Relaxed surfaces of V3Mo3Ge2 (R32)

Miller indices refer to the conventional cell with roughly a = 6.9 Å, c = 8.4 Å. A slab's termination, or an adsorbate's site, needn't be the most stable one. Unless it was free, the lattice is the bulk crystal's, which may come from another functional.

A (10-10) slab (10 Ge, 15 Mo and 15 V atoms), relaxed in r2SCAN:
40
Lattice="6.8332 0 0 0 8.3543 0 0 0 23.4793" pbc="T T F"
Mo 5.834 4.161 7.547
V 0.992 8.342 7.569
Ge 3.462 0.841 7.745
Ge 3.293 4.912 7.727
V 1.587 2.891 7.843
Mo 5.164 7.051 7.833
Mo 6.097 1.309 8.334
V 0.738 5.479 8.349
V 4.326 2.835 9.234
Mo 2.574 7.014 9.202
Mo 1.735 1.427 9.743
V 5.117 5.578 9.702
Ge 0.002 7.579 9.828
Ge 0.011 3.517 9.86
V 4.268 8.352 10.237
Mo 2.596 4.164 10.264
Mo 5.988 1.395 11.225
V 0.889 5.58 11.223
V 1.727 0 11.74
Mo 5.085 4.177 11.74
Ge 3.422 6.329 11.717
Ge 3.422 2.025 11.763
V 0.889 2.774 12.257
Mo 5.988 6.959 12.254
V 4.268 0.003 13.242
Mo 2.596 4.191 13.215
Ge 0.011 4.838 13.62
Ge 0.002 0.775 13.652
Mo 1.735 6.927 13.736
V 5.117 2.777 13.778
V 4.326 5.52 14.245
Mo 2.574 1.34 14.277
V 0.738 2.876 15.131
Mo 6.097 7.045 15.145
Mo 5.164 1.304 15.647
V 1.587 5.464 15.636
Ge 3.462 7.513 15.734
Ge 3.293 3.442 15.753
V 0.992 0.012 15.91
Mo 5.834 4.193 15.933

A (10-10) slab with H2O added as an adsorbate (10 Ge, 2 H, 15 Mo, 1 O and 15 V atoms), relaxed in r2SCAN with the first 22 atoms held:
43
Lattice="6.8332 0 0 0 8.3543 0 0 0 23.4793" pbc="T T F"
Mo 5.834 4.161 6.297
V 0.992 8.342 6.319
Ge 3.462 0.841 6.495
Ge 3.293 4.912 6.477
V 1.587 2.891 6.593
Mo 5.164 7.051 6.583
Mo 6.097 1.309 7.084
V 0.738 5.479 7.099
V 4.326 2.835 7.984
Mo 2.574 7.014 7.952
Mo 1.735 1.427 8.493
V 5.117 5.578 8.452
Ge 0.011 3.517 8.61
Ge 0.002 7.579 8.578
Mo 2.596 4.164 9.014
V 4.268 8.352 8.987
Mo 5.988 1.395 9.975
V 0.889 5.58 9.973
V 1.727 0 10.49
Ge 3.422 2.025 10.513
Mo 5.085 4.177 10.49
Ge 3.422 6.329 10.467
V 0.889 2.775 11.008
Mo 5.991 6.961 11.004
V 4.267 0 11.99
Mo 2.592 4.19 11.968
Ge 0.014 0.764 12.41
Ge 0.006 4.845 12.373
V 5.117 2.778 12.527
Mo 1.734 6.926 12.48
Mo 2.572 1.348 13.022
V 4.317 5.521 12.994
V 0.73 2.879 13.869
Mo 6.095 7.05 13.898
Mo 5.151 1.314 14.383
V 1.585 5.479 14.38
Ge 3.278 3.445 14.518
Ge 3.462 7.518 14.465
V 0.985 0.067 14.733
Mo 5.819 4.191 14.684
O 1.278 0.703 16.734
H 0.796 1.548 16.735
H 2.217 0.928 16.804

A (10-10) slab with NH3 added as an adsorbate (10 Ge, 3 H, 15 Mo, 1 N and 15 V atoms), relaxed in r2SCAN with the first 22 atoms held:
44
Lattice="6.8332 0 0 0 8.3543 0 0 0 23.4793" pbc="T T F"
Mo 5.834 4.161 6.297
V 0.992 8.342 6.319
Ge 3.462 0.841 6.495
Ge 3.293 4.912 6.477
V 1.587 2.891 6.593
Mo 5.164 7.051 6.583
Mo 6.097 1.309 7.084
V 0.738 5.479 7.099
V 4.326 2.835 7.984
Mo 2.574 7.014 7.952
Mo 1.735 1.427 8.493
V 5.117 5.578 8.452
Ge 0.011 3.517 8.61
Ge 0.002 7.579 8.578
Mo 2.596 4.164 9.014
V 4.268 8.352 8.987
Mo 5.988 1.395 9.975
V 0.889 5.58 9.973
V 1.727 0 10.49
Ge 3.422 2.025 10.513
Mo 5.085 4.177 10.49
Ge 3.422 6.329 10.467
V 0.889 2.774 11.008
Mo 5.991 6.962 11.004
V 4.266 0 11.991
Mo 2.593 4.191 11.967
Ge 0.014 0.765 12.41
Ge 0.007 4.844 12.369
V 5.116 2.778 12.526
Mo 1.735 6.926 12.478
Mo 2.573 1.348 13.025
V 4.32 5.522 12.995
V 0.73 2.88 13.874
Mo 6.098 7.051 13.903
Mo 5.148 1.316 14.383
V 1.586 5.474 14.374
Ge 3.277 3.447 14.52
Ge 3.456 7.52 14.464
V 0.973 0.067 14.741
Mo 5.817 4.192 14.678
N 1.236 0.472 16.841
H 1.898 1.243 16.881
H 0.378 0.772 17.288
H 1.623 8.041 17.351
